Relaxed structures: Fm-3m Li2S(111) on Fm-3m LiCl(100)

7 cells of Li2S(111) on 8 of LiCl(100), with [1-21] along [011]; the film is strained by +3.7% and +2.6% in the plane and −1.1% along its normal. The learned potential PET-MAD placed the film on the substrate, for up to three pairs of terminations. DFT then relaxed up to 6 Å on each side of the interface, with the rest of the substrate held and the rest of the film rigid, and the same atoms of each slab alone.

The interface (64 Cl, 148 Li and 42 S atoms), relaxed in r2SCAN+rVV10:
254
Lattice="-7.1879 0 0 -3.5939 -14.3757 0 0 0 51.2" pbc="T T F"
Cl -7.185 -10.784 6.783
Cl -3.591 -10.784 6.783
Cl -7.185 -7.19 6.783
Cl -3.591 -7.19 6.783
Cl -7.185 -3.596 6.783
Cl -3.591 -3.596 6.783
Cl -7.185 -0.003 6.783
Cl -3.591 -0.003 6.783
Li -8.982 -12.576 6.959
Li -5.388 -12.576 6.959
Li -8.982 -8.982 6.959
Li -5.388 -8.982 6.959
Li -5.388 -5.388 6.959
Li -1.794 -5.388 6.959
Li -5.388 -1.794 6.959
Li -1.794 -1.794 6.959
Li -10.773 -14.37 9.324
Li -7.179 -14.37 9.324
Li -7.179 -10.776 9.324
Li -3.585 -10.776 9.324
Li -7.179 -7.182 9.324
Li -3.585 -7.182 9.324
Li -7.179 -3.588 9.324
Li -3.585 -3.588 9.324
Cl -8.985 -12.581 9.39
Cl -5.391 -12.581 9.39
Cl -8.985 -8.987 9.39
Cl -5.391 -8.987 9.39
Cl -5.391 -5.393 9.39
Cl -1.797 -5.393 9.39
Cl -5.391 -1.799 9.39
Cl -1.797 -1.799 9.39
Li -8.985 -12.579 11.909
Li -5.391 -12.579 11.909
Cl -7.188 -10.782 11.909
Cl -3.594 -10.782 11.909
Li -8.985 -8.985 11.909
Li -5.391 -8.985 11.909
Cl -7.188 -7.188 11.909
Cl -3.594 -7.188 11.909
Li -5.391 -5.391 11.909
Li -1.797 -5.391 11.909
Cl -7.188 -3.594 11.909
Cl -3.594 -3.594 11.909
Li -5.391 -1.797 11.909
Li -1.797 -1.797 11.909
Cl -3.594 0 11.909
Cl 0 0 11.909
Cl -8.985 -12.579 14.45
Cl -5.391 -12.579 14.45
Li -7.188 -10.782 14.45
Li -3.594 -10.782 14.45
Cl -8.985 -8.985 14.45
Cl -5.391 -8.985 14.45
Li -7.188 -7.188 14.45
Li -3.594 -7.188 14.45
Cl -5.391 -5.391 14.45
Cl -1.797 -5.391 14.45
Li -7.188 -3.594 14.45
Li -3.594 -3.594 14.45
Cl -5.391 -1.797 14.45
Cl -1.797 -1.797 14.45
Li -3.594 0 14.45
Li 0 0 14.45
Li -8.985 -12.579 16.991
Li -5.391 -12.579 16.991
Cl -7.188 -10.782 16.991
Cl -3.594 -10.782 16.991
Li -8.985 -8.985 16.991
Li -5.391 -8.985 16.991
Cl -7.188 -7.188 16.991
Cl -3.594 -7.188 16.991
Li -5.391 -5.391 16.991
Li -1.797 -5.391 16.991
Cl -7.188 -3.594 16.991
Cl -3.594 -3.594 16.991
Li -5.391 -1.797 16.991
Li -1.797 -1.797 16.991
Cl -3.594 0 16.991
Cl 0 0 16.991
Cl -8.985 -12.579 19.533
Cl -5.391 -12.579 19.533
Li -7.188 -10.782 19.533
Li -3.594 -10.782 19.533
Cl -8.985 -8.985 19.533
Cl -5.391 -8.985 19.533
Li -7.188 -7.188 19.533
Li -3.594 -7.188 19.533
Cl -5.391 -5.391 19.533
Cl -1.797 -5.391 19.533
Li -7.188 -3.594 19.533
Li -3.594 -3.594 19.533
Cl -5.391 -1.797 19.533
Cl -1.797 -1.797 19.533
Li -3.594 0 19.533
Li 0 0 19.533
Li -5.33 -8.998 22.046
Cl -7.176 -7.188 22.025
Cl -3.62 -7.193 22.04
Li -5.33 -5.389 22.032
Cl -7.173 -3.604 22.038
Cl -3.611 -3.586 22.049
Cl -7.179 -14.358 22.101
Li -5.36 -12.595 22.084
Li -8.993 -12.543 22.095
Cl -7.169 -10.768 22.062
Cl -3.597 -10.797 22.073
Li -9.058 -8.961 22.106
Li -1.883 -5.402 22.103
Li -5.342 -1.788 22.065
Li -1.839 -1.836 22.1
Cl -7.171 -0.022 22.087
Li -7.199 -7.14 24.375
Li -7.232 -3.742 24.405
Li -7.26 -10.575 24.468
Cl -5.332 -12.728 24.642
Cl -8.931 -12.408 24.648
Cl -5.382 -9.034 24.627
Cl -8.999 -8.869 24.619
Cl -5.4 -5.381 24.616
Cl -1.84 -5.432 24.586
Cl -1.775 -1.962 24.639
Cl -5.356 -1.71 24.635
Li -0.072 -0.214 24.569
Li -7.256 -14.2 24.723
Li -3.666 -10.929 24.955
Li -3.651 -7.208 24.972
Li -3.655 -3.529 24.984
Li -5.074 -13.393 27.016
Li -8.639 -11.526 27.017
Li -5.124 -9.309 27.031
Li -8.635 -7.357 27.027
Li -5.13 -5.285 27.031
Li -1.447 -3.118 27.018
Li -5.1 -1.23 27.023
S -3.836 -11.352 27.639
S -3.836 -7.3 27.62
S -3.836 -3.257 27.625
S -7.431 -13.554 27.686
S -7.435 -1.089 27.728
S -7.44 -9.416 27.752
S -7.444 -5.248 27.755
Li -9.828 -13.491 28.523
Li -6.249 -11.416 28.531
Li -2.632 -9.379 28.5
Li -6.272 -7.312 28.55
Li -2.628 -5.26 28.487
Li -6.263 -3.215 28.541
Li -2.636 -1.143 28.515
Li -7.431 -13.499 30.146
Li -3.836 -11.403 30.134
Li -3.836 -7.31 30.128
Li -3.836 -3.223 30.13
Li -7.436 -9.384 30.171
Li -7.439 -5.256 30.172
Li -7.433 -1.135 30.161
S -9.827 -13.459 30.945
S -6.228 -11.438 30.948
S -2.648 -9.361 30.941
S -2.649 -5.265 30.939
S -2.644 -1.169 30.945
S -6.228 -7.319 30.954
S -6.228 -3.199 30.951
Li -5.036 -13.476 31.749
Li -8.63 -11.423 31.749
Li -5.036 -9.369 31.749
Li -8.63 -7.316 31.749
Li -5.036 -5.262 31.749
Li -1.442 -3.208 31.749
Li -5.036 -1.155 31.749
Li -9.829 -13.476 33.391
Li -6.235 -11.422 33.391
Li -2.641 -9.369 33.391
Li -6.235 -7.315 33.391
Li -2.641 -5.261 33.391
Li -6.235 -3.208 33.391
Li -2.641 -1.154 33.391
S -5.035 -13.476 34.186
S -8.629 -11.422 34.186
S -5.035 -9.369 34.186
S -8.629 -7.315 34.186
S -5.035 -5.261 34.186
S -1.442 -3.208 34.186
S -5.035 -1.154 34.186
Li -7.432 -13.476 34.979
Li -3.838 -11.423 34.979
Li -7.432 -9.369 34.979
Li -3.838 -7.316 34.979
Li -7.432 -5.262 34.979
Li -3.838 -3.208 34.979
Li -7.432 -1.155 34.979
Li -5.037 -13.476 36.622
Li -8.631 -11.422 36.622
Li -5.037 -9.369 36.622
Li -8.631 -7.315 36.622
Li -5.037 -5.261 36.622
Li -1.443 -3.208 36.622
Li -5.037 -1.154 36.622
S -7.431 -13.476 37.416
S -3.837 -11.422 37.416
S -7.431 -9.369 37.416
S -3.837 -7.315 37.416
S -7.431 -5.261 37.416
S -3.837 -3.208 37.416
S -7.431 -1.154 37.416
Li -9.828 -13.476 38.209
Li -6.234 -11.423 38.209
Li -2.64 -9.369 38.209
Li -6.234 -7.316 38.209
Li -2.64 -5.262 38.209
Li -6.234 -3.208 38.209
Li -2.64 -1.155 38.209
Li -7.433 -13.476 39.852
Li -3.839 -11.422 39.852
Li -7.433 -9.369 39.852
Li -3.839 -7.315 39.852
Li -7.433 -5.261 39.852
Li -3.839 -3.208 39.852
Li -7.433 -1.154 39.852
S -9.827 -13.477 40.63
S -6.233 -11.423 40.63
S -2.639 -9.37 40.63
S -6.233 -7.316 40.63
S -2.639 -5.262 40.63
S -6.233 -3.209 40.63
S -2.639 -1.155 40.63
Li -5.036 -13.479 41.436
Li -8.63 -11.425 41.436
Li -5.036 -9.371 41.436
Li -8.63 -7.318 41.436
Li -5.036 -5.264 41.436
Li -1.442 -3.211 41.436
Li -5.036 -1.157 41.436
Li -9.825 -13.476 43.055
Li -6.231 -11.423 43.055
Li -2.637 -9.369 43.055
Li -6.231 -7.316 43.055
Li -2.637 -5.262 43.055
Li -6.231 -3.208 43.055
Li -2.637 -1.155 43.055
S -5.037 -13.479 43.877
S -8.631 -11.426 43.877
S -5.037 -9.372 43.877
S -8.631 -7.318 43.877
S -5.037 -5.264 43.877
S -1.443 -3.211 43.877
S -5.037 -1.157 43.877
Li -7.433 -13.479 44.479
Li -3.839 -11.425 44.479
Li -7.433 -9.371 44.479
Li -3.839 -7.317 44.479
Li -7.433 -5.264 44.479
Li -3.839 -3.21 44.479
Li -7.433 -1.157 44.479

The strained slab of Fm-3m Li2S(111) alone (84 Li and 42 S atoms), relaxed in r2SCAN+rVV10:
126
Lattice="-7.1879 0 0 -3.5939 -14.3757 0 0 0 30.72" pbc="T T F"
Li -5.033 -13.474 6.68
Li -8.627 -11.421 6.68
Li -5.033 -9.367 6.68
Li -8.627 -7.313 6.68
Li -5.033 -5.26 6.68
Li -1.439 -3.206 6.68
Li -5.033 -1.152 6.68
S -7.427 -13.476 7.284
S -3.833 -11.422 7.284
S -7.427 -9.368 7.284
S -3.833 -7.315 7.284
S -7.427 -5.261 7.284
S -3.833 -3.207 7.284
S -7.427 -1.153 7.284
Li -9.826 -13.477 8.105
Li -6.232 -11.423 8.105
Li -2.639 -9.369 8.105
Li -6.232 -7.316 8.105
Li -2.639 -5.262 8.105
Li -6.232 -3.208 8.105
Li -2.639 -1.155 8.105
Li -7.433 -13.476 9.724
Li -3.839 -11.423 9.724
Li -7.433 -9.369 9.724
Li -3.839 -7.315 9.724
Li -7.433 -5.262 9.724
Li -3.839 -3.208 9.724
Li -7.433 -1.154 9.724
S -9.826 -13.478 10.531
S -6.232 -11.424 10.531
S -2.639 -9.371 10.531
S -6.232 -7.317 10.531
S -2.638 -5.263 10.531
S -6.232 -3.21 10.531
S -2.639 -1.156 10.531
Li -5.035 -13.479 11.309
Li -8.629 -11.425 11.309
Li -5.035 -9.372 11.309
Li -8.629 -7.318 11.309
Li -5.035 -5.264 11.309
Li -1.441 -3.211 11.309
Li -5.035 -1.157 11.309
Li -9.827 -13.479 12.952
Li -6.233 -11.425 12.952
Li -2.639 -9.371 12.952
Li -6.233 -7.317 12.952
Li -2.639 -5.264 12.952
Li -6.233 -3.21 12.952
Li -2.639 -1.157 12.952
S -5.034 -13.479 13.746
S -8.628 -11.425 13.746
S -5.034 -9.371 13.746
S -8.628 -7.317 13.746
S -5.034 -5.264 13.746
S -1.44 -3.21 13.746
S -5.034 -1.156 13.746
Li -7.431 -13.479 14.539
Li -3.837 -11.425 14.539
Li -7.431 -9.372 14.539
Li -3.837 -7.318 14.539
Li -7.431 -5.264 14.539
Li -3.837 -3.211 14.539
Li -7.431 -1.157 14.539
Li -5.035 -13.479 16.182
Li -8.629 -11.425 16.182
Li -5.035 -9.371 16.182
Li -8.629 -7.317 16.182
Li -5.035 -5.264 16.182
Li -1.441 -3.21 16.182
Li -5.035 -1.157 16.182
S -7.43 -13.479 16.977
S -3.836 -11.425 16.977
S -7.43 -9.371 16.977
S -3.836 -7.317 16.977
S -7.43 -5.264 16.977
S -3.836 -3.21 16.977
S -7.43 -1.156 16.977
Li -9.827 -13.479 17.77
Li -6.233 -11.425 17.77
Li -2.639 -9.372 17.77
Li -6.233 -7.318 17.77
Li -2.639 -5.264 17.77
Li -6.233 -3.211 17.77
Li -2.639 -1.157 17.77
Li -7.431 -13.479 19.412
Li -3.837 -11.425 19.412
Li -7.431 -9.371 19.412
Li -3.837 -7.317 19.412
Li -7.431 -5.264 19.412
Li -3.837 -3.21 19.412
Li -7.431 -1.157 19.412
S -9.825 -13.479 20.191
S -6.231 -11.426 20.191
S -2.637 -9.372 20.191
S -6.231 -7.318 20.191
S -2.637 -5.265 20.191
S -6.231 -3.211 20.191
S -2.637 -1.157 20.191
Li -5.034 -13.481 20.997
Li -8.628 -11.428 20.997
Li -5.034 -9.374 20.997
Li -8.628 -7.32 20.997
Li -5.034 -5.267 20.997
Li -1.44 -3.213 20.997
Li -5.034 -1.159 20.997
Li -9.823 -13.479 22.616
Li -6.23 -11.425 22.616
Li -2.636 -9.372 22.616
Li -6.23 -7.318 22.616
Li -2.636 -5.264 22.616
Li -6.23 -3.211 22.616
Li -2.636 -1.157 22.616
S -5.035 -13.482 23.437
S -8.629 -11.428 23.437
S -5.035 -9.374 23.437
S -8.629 -7.321 23.437
S -5.035 -5.267 23.437
S -1.441 -3.213 23.437
S -5.035 -1.16 23.437
Li -7.432 -13.481 24.04
Li -3.837 -11.427 24.04
Li -7.432 -9.374 24.04
Li -3.838 -7.32 24.04
Li -7.432 -5.266 24.04
Li -3.838 -3.213 24.04
Li -7.431 -1.159 24.04
